Relaxed structures from a DFT study of Pt(MeCp) adsorbed on Pt(111)

They can include metastable forms and reference structures, such as a clean host or a free molecule. Learned potentials proposed many of the starting structures, and made any amorphous part.

A slab (C6H7Pt77), relaxed in rev-vdW-DF2 with the first 38 atoms held:
90
Lattice="12.1874 0 0 -6.0937 10.5546 0 0 0 25" pbc="T T F"
Pt 0 0 6
Pt 4.811 0.555 6
Pt 9.622 1.111 6
Pt 2.245 1.667 6
Pt 7.056 2.222 6
Pt -0.321 2.777 6
Pt 4.49 3.333 6
Pt 9.301 3.889 6
Pt 1.924 4.444 6
Pt 6.735 5 6
Pt -0.641 5.555 6
Pt 4.169 6.111 6
Pt -3.207 6.666 6
Pt 1.604 7.222 6
Pt 6.414 7.777 6
Pt -0.962 8.333 6
Pt 3.849 8.888 6
Pt -3.528 9.444 6
Pt 1.283 9.999 6
Pt 3.207 0.37 8.283
Pt 8.018 0.926 8.283
Pt 0.641 1.481 8.283
Pt 5.452 2.037 8.283
Pt 10.263 2.592 8.283
Pt 2.886 3.148 8.283
Pt 7.697 3.703 8.283
Pt 0.321 4.259 8.283
Pt 5.132 4.814 8.283
Pt -2.245 5.37 8.283
Pt 2.566 5.925 8.283
Pt 7.377 6.481 8.283
Pt 0 7.036 8.283
Pt 4.811 7.592 8.283
Pt -2.566 8.147 8.283
Pt 2.245 8.703 8.283
Pt -5.132 9.258 8.283
Pt -0.321 9.814 8.283
Pt 4.49 10.369 8.283
Pt 1.609 0.19 10.54
Pt 6.42 0.73 10.54
Pt 11.234 1.303 10.541
Pt 3.855 1.848 10.544
Pt 8.661 2.405 10.541
Pt 6.095 3.513 10.544
Pt -1.282 4.074 10.545
Pt 8.332 5.184 10.54
Pt -1.603 6.847 10.544
Pt -4.173 7.959 10.539
Pt 5.455 9.075 10.544
Pt -1.916 9.621 10.539
Pt 2.893 10.182 10.544
Pt 1.297 2.981 10.564
Pt 3.532 4.627 10.56
Pt 0.965 5.736 10.556
Pt 5.756 6.292 10.564
Pt 3.214 7.405 10.556
Pt 0.656 8.498 10.559
Pt 0.012 0.008 12.839
Pt 4.82 0.555 12.841
Pt 9.634 1.126 12.839
Pt 2.257 1.662 12.839
Pt 7.069 2.221 12.839
Pt -0.319 2.781 12.841
Pt 4.515 3.313 12.845
Pt 9.3 3.894 12.837
Pt 6.75 5 12.842
Pt -0.663 5.56 12.843
Pt -3.203 6.677 12.84
Pt 6.433 7.788 12.842
Pt -0.964 8.343 12.842
Pt 3.869 8.921 12.844
Pt -3.52 9.449 12.834
Pt 1.292 10.015 12.841
Pt 1.915 4.408 12.883
Pt 4.223 6.121 12.881
Pt 1.585 7.264 12.86
Pt 2.566 5.948 14.854
H 0.173 8.26 16.121
H 1.708 9.161 16.136
C 1.131 8.377 16.647
H 0.256 5.536 16.675
C 1.318 5.768 16.721
C 3.317 6.941 16.729
C 1.886 7.093 16.69
H 4.037 7.755 16.69
H 2.284 3.733 16.785
C 2.391 4.814 16.782
H 4.623 5.103 16.802
C 3.627 5.538 16.79
H 0.92 8.72 17.674

A slab (C6H7Pt77), relaxed in rev-vdW-DF2 with the first 38 atoms held:
90
Lattice="12.1874 0 0 -6.0937 10.5546 0 0 0 25" pbc="T T F"
Pt 0 0 6
Pt 4.811 0.555 6
Pt 9.622 1.111 6
Pt 2.245 1.667 6
Pt 7.056 2.222 6
Pt -0.321 2.777 6
Pt 4.49 3.333 6
Pt 9.301 3.889 6
Pt 1.924 4.444 6
Pt 6.735 5 6
Pt -0.641 5.555 6
Pt 4.169 6.111 6
Pt -3.207 6.666 6
Pt 1.604 7.222 6
Pt 6.414 7.777 6
Pt -0.962 8.333 6
Pt 3.849 8.888 6
Pt -3.528 9.444 6
Pt 1.283 9.999 6
Pt 3.207 0.37 8.283
Pt 8.018 0.926 8.283
Pt 0.641 1.481 8.283
Pt 5.452 2.037 8.283
Pt 10.263 2.592 8.283
Pt 2.886 3.148 8.283
Pt 7.697 3.703 8.283
Pt 0.321 4.259 8.283
Pt 5.132 4.814 8.283
Pt -2.245 5.37 8.283
Pt 2.566 5.925 8.283
Pt 7.377 6.481 8.283
Pt 0 7.036 8.283
Pt 4.811 7.592 8.283
Pt -2.566 8.147 8.283
Pt 2.245 8.703 8.283
Pt -5.132 9.258 8.283
Pt -0.321 9.814 8.283
Pt 4.49 10.369 8.283
Pt 1.6 0.182 10.539
Pt 11.228 1.299 10.544
Pt 3.857 1.845 10.539
Pt 8.665 2.405 10.544
Pt 1.288 2.968 10.54
Pt 6.099 3.507 10.54
Pt -1.274 4.081 10.541
Pt 3.535 4.625 10.544
Pt 8.34 5.183 10.541
Pt 5.774 6.29 10.544
Pt -1.603 6.852 10.544
Pt -4.176 7.962 10.54
Pt -1.924 9.625 10.544
Pt 6.429 0.722 10.559
Pt 0.976 5.758 10.564
Pt 3.212 7.405 10.56
Pt 0.645 8.514 10.556
Pt 5.435 9.069 10.564
Pt 2.894 10.183 10.556
Pt 0.018 0.011 12.842
Pt 4.809 0.566 12.842
Pt 9.642 1.144 12.844
Pt 2.253 1.672 12.834
Pt 7.065 2.238 12.842
Pt -0.309 2.786 12.839
Pt 4.499 3.332 12.841
Pt 9.313 3.904 12.839
Pt 1.936 4.44 12.839
Pt 6.748 4.999 12.839
Pt -0.639 5.559 12.841
Pt 4.195 6.091 12.845
Pt -3.208 6.672 12.837
Pt 6.43 7.778 12.842
Pt -0.983 8.337 12.844
Pt -3.524 9.454 12.84
Pt 1.595 7.185 12.883
Pt 3.903 8.899 12.881
Pt 1.265 10.042 12.859
Pt 2.244 8.726 14.854
H 5.805 0.332 16.123
H 7.28 1.327 16.122
C 6.757 0.512 16.642
H 9.697 0.071 16.683
H -0.034 8.178 16.678
C 1.011 8.475 16.722
C 1.496 9.831 16.688
C 2.934 9.769 16.725
H 2.101 6.503 16.792
C 2.141 7.589 16.786
H 4.351 8.015 16.8
C 3.33 8.388 16.79
H 6.53 0.848 17.668

A slab (C6H7Pt77), relaxed in rev-vdW-DF2 with the first 38 atoms held:
90
Lattice="12.1874 0 0 -6.0937 10.5546 0 0 0 25" pbc="T T F"
Pt 0 0 6
Pt 4.811 0.555 6
Pt 9.622 1.111 6
Pt 2.245 1.667 6
Pt 7.056 2.222 6
Pt -0.321 2.777 6
Pt 4.49 3.333 6
Pt 9.301 3.889 6
Pt 1.924 4.444 6
Pt 6.735 5 6
Pt -0.641 5.555 6
Pt 4.169 6.111 6
Pt -3.207 6.666 6
Pt 1.604 7.222 6
Pt 6.414 7.777 6
Pt -0.962 8.333 6
Pt 3.849 8.888 6
Pt -3.528 9.444 6
Pt 1.283 9.999 6
Pt 3.207 0.37 8.283
Pt 8.018 0.926 8.283
Pt 0.641 1.481 8.283
Pt 5.452 2.037 8.283
Pt 10.263 2.592 8.283
Pt 2.886 3.148 8.283
Pt 7.697 3.703 8.283
Pt 0.321 4.259 8.283
Pt 5.132 4.814 8.283
Pt -2.245 5.37 8.283
Pt 2.566 5.925 8.283
Pt 7.377 6.481 8.283
Pt 0 7.036 8.283
Pt 4.811 7.592 8.283
Pt -2.566 8.147 8.283
Pt 2.245 8.703 8.283
Pt -5.132 9.258 8.283
Pt -0.321 9.814 8.283
Pt 4.49 10.369 8.283
Pt 1.601 0.193 10.541
Pt 6.417 0.727 10.535
Pt 11.233 1.301 10.542
Pt 3.844 1.839 10.533
Pt 8.658 2.402 10.536
Pt 6.092 3.517 10.537
Pt -1.282 4.071 10.535
Pt 8.339 5.182 10.539
Pt 5.786 6.307 10.533
Pt -1.609 6.852 10.533
Pt -1.924 9.617 10.533
Pt 1.295 2.997 10.59
Pt 3.518 4.619 10.556
Pt 0.972 5.74 10.577
Pt 3.196 7.411 10.567
Pt -4.179 7.965 10.552
Pt 0.658 8.491 10.577
Pt 5.454 9.069 10.559
Pt 2.896 10.178 10.555
Pt 4.163 5.981 12.728
Pt 0.009 0.034 12.841
Pt 4.808 0.542 12.833
Pt 9.616 1.151 12.841
Pt 2.244 1.665 12.845
Pt 7.065 2.22 12.839
Pt -0.326 2.793 12.845
Pt 4.519 3.259 12.827
Pt 9.292 3.896 12.835
Pt 6.753 4.99 12.84
Pt -0.688 5.56 12.806
Pt -3.22 6.679 12.836
Pt -0.979 8.346 12.834
Pt -3.527 9.454 12.843
Pt 1.267 10.021 12.843
Pt 6.439 7.811 12.896
Pt 3.824 8.978 12.851
Pt 1.914 4.458 13.02
Pt 1.577 7.242 12.979
Pt 4.657 7.359 14.802
C 1.652 6.71 15.017
C 1.888 5.218 15.065
H 4.362 3.381 15.347
H 1.026 4.58 15.324
H 0.658 7.033 15.365
C 2.777 7.323 15.791
C 3.08 4.994 15.859
H 2.896 2.882 16.192
C 3.663 3.671 16.166
C 3.572 6.241 16.343
H 2.633 8.293 16.273
H 4.242 3.68 17.1
H 4.236 6.308 17.209

A slab (C6H7Pt77), relaxed in rev-vdW-DF2 with the first 38 atoms held:
90
Lattice="12.1874 0 0 -6.0937 10.5546 0 0 0 25" pbc="T T F"
Pt 0 0 6
Pt 4.811 0.555 6
Pt 9.622 1.111 6
Pt 2.245 1.667 6
Pt 7.056 2.222 6
Pt -0.321 2.777 6
Pt 4.49 3.333 6
Pt 9.301 3.889 6
Pt 1.924 4.444 6
Pt 6.735 5 6
Pt -0.641 5.555 6
Pt 4.169 6.111 6
Pt -3.207 6.666 6
Pt 1.604 7.222 6
Pt 6.414 7.777 6
Pt -0.962 8.333 6
Pt 3.849 8.888 6
Pt -3.528 9.444 6
Pt 1.283 9.999 6
Pt 3.207 0.37 8.283
Pt 8.018 0.926 8.283
Pt 0.641 1.481 8.283
Pt 5.452 2.037 8.283
Pt 10.263 2.592 8.283
Pt 2.886 3.148 8.283
Pt 7.697 3.703 8.283
Pt 0.321 4.259 8.283
Pt 5.132 4.814 8.283
Pt -2.245 5.37 8.283
Pt 2.566 5.925 8.283
Pt 7.377 6.481 8.283
Pt 0 7.036 8.283
Pt 4.811 7.592 8.283
Pt -2.566 8.147 8.283
Pt 2.245 8.703 8.283
Pt -5.132 9.258 8.283
Pt -0.321 9.814 8.283
Pt 4.49 10.369 8.283
Pt 1.596 0.185 10.54
Pt 3.849 1.848 10.544
Pt 1.278 2.959 10.539
Pt -1.28 4.076 10.544
Pt 3.536 4.622 10.539
Pt 8.345 5.182 10.544
Pt 0.967 5.745 10.54
Pt 5.778 6.285 10.54
Pt -1.595 6.858 10.541
Pt 3.213 7.403 10.544
Pt -4.168 7.96 10.541
Pt 5.453 9.068 10.544
Pt -1.924 9.629 10.545
Pt 6.417 0.736 10.555
Pt 11.207 1.292 10.564
Pt 8.666 2.405 10.556
Pt 6.107 3.499 10.559
Pt 0.655 8.536 10.564
Pt 2.891 10.182 10.56
Pt 0.015 0.001 12.842
Pt 4.788 0.56 12.843
Pt 2.249 1.677 12.84
Pt -0.303 2.789 12.842
Pt 4.488 3.343 12.843
Pt 9.32 3.921 12.844
Pt 1.932 4.449 12.834
Pt 6.743 5.015 12.841
Pt -0.63 5.563 12.839
Pt 4.178 6.11 12.841
Pt -3.196 6.681 12.839
Pt 1.614 7.217 12.839
Pt 6.427 7.776 12.839
Pt -0.961 8.336 12.841
Pt 3.873 8.868 12.845
Pt -3.53 9.449 12.837
Pt 9.675 1.121 12.881
Pt 7.036 2.264 12.859
Pt 1.273 9.963 12.884
Pt 8.017 0.949 14.854
H 5.81 3.44 16.12
H 7.41 4.22 16.126
C 6.776 3.486 16.642
H 5.678 0.724 16.67
C 6.754 0.87 16.718
C 8.84 1.88 16.729
C 7.427 2.146 16.687
H 9.624 2.633 16.689
C 9.039 0.456 16.793
H 1.46 9.319 16.784
C 1.653 10.389 16.783
H 3.902 10.497 16.809
H 6.595 3.848 17.669

A slab (C6H7Pt77), relaxed in rev-vdW-DF2 with the first 38 atoms held:
90
Lattice="12.1874 0 0 -6.0937 10.5546 0 0 0 25" pbc="T T F"
Pt 0 0 6
Pt 4.811 0.555 6
Pt 9.622 1.111 6
Pt 2.245 1.667 6
Pt 7.056 2.222 6
Pt -0.321 2.777 6
Pt 4.49 3.333 6
Pt 9.301 3.889 6
Pt 1.924 4.444 6
Pt 6.735 5 6
Pt -0.641 5.555 6
Pt 4.169 6.111 6
Pt -3.207 6.666 6
Pt 1.604 7.222 6
Pt 6.414 7.777 6
Pt -0.962 8.333 6
Pt 3.849 8.888 6
Pt -3.528 9.444 6
Pt 1.283 9.999 6
Pt 3.207 0.37 8.283
Pt 8.018 0.926 8.283
Pt 0.641 1.481 8.283
Pt 5.452 2.037 8.283
Pt 10.263 2.592 8.283
Pt 2.886 3.148 8.283
Pt 7.697 3.703 8.283
Pt 0.321 4.259 8.283
Pt 5.132 4.814 8.283
Pt -2.245 5.37 8.283
Pt 2.566 5.925 8.283
Pt 7.377 6.481 8.283
Pt 0 7.036 8.283
Pt 4.811 7.592 8.283
Pt -2.566 8.147 8.283
Pt 2.245 8.703 8.283
Pt -5.132 9.258 8.283
Pt -0.321 9.814 8.283
Pt 4.49 10.369 8.283
Pt 6.41 0.728 10.539
Pt 11.229 1.298 10.528
Pt 3.845 1.842 10.541
Pt 8.66 2.4 10.536
Pt 1.284 2.958 10.537
Pt 6.08 3.506 10.527
Pt 3.528 4.633 10.542
Pt 8.32 5.169 10.52
Pt -1.589 6.849 10.548
Pt 3.208 7.405 10.54
Pt 0.635 8.522 10.548
Pt 2.895 10.176 10.537
Pt 1.617 0.168 10.565
Pt -1.279 4.084 10.557
Pt 0.96 5.738 10.558
Pt 5.779 6.32 10.59
Pt -4.18 7.966 10.556
Pt 5.464 9.059 10.571
Pt -1.949 9.612 10.585
Pt -3.288 6.589 12.714
Pt -0.022 0.042 12.806
Pt 4.819 0.567 12.835
Pt 9.626 1.112 12.834
Pt 2.245 1.685 12.835
Pt 7.055 2.209 12.835
Pt -0.316 2.789 12.84
Pt 4.479 3.326 12.839
Pt 9.3 3.854 12.836
Pt 1.927 4.447 12.846
Pt 6.692 4.938 12.827
Pt 4.164 6.109 12.845
Pt 1.639 7.221 12.838
Pt 3.86 8.894 12.844
Pt 1.315 10.017 12.841
Pt -0.62 5.542 12.922
Pt -0.878 8.374 12.851
Pt 6.431 7.78 13.01
Pt -3.528 9.463 12.983
Pt -1.923 6.937 14.822
C -3.997 9.176 15.02
C 7.024 8.215 15.062
H 6.035 8.636 15.308
H -4.228 10.2 15.349
H 6.673 5.158 15.351
C -2.907 8.523 15.812
C 7.427 7.078 15.866
C 6.577 5.908 16.171
H 5.51 6.177 16.197
H -2.154 9.144 16.304
C -3.441 7.288 16.361
H 6.873 5.411 17.105
H -3.052 6.751 17.23
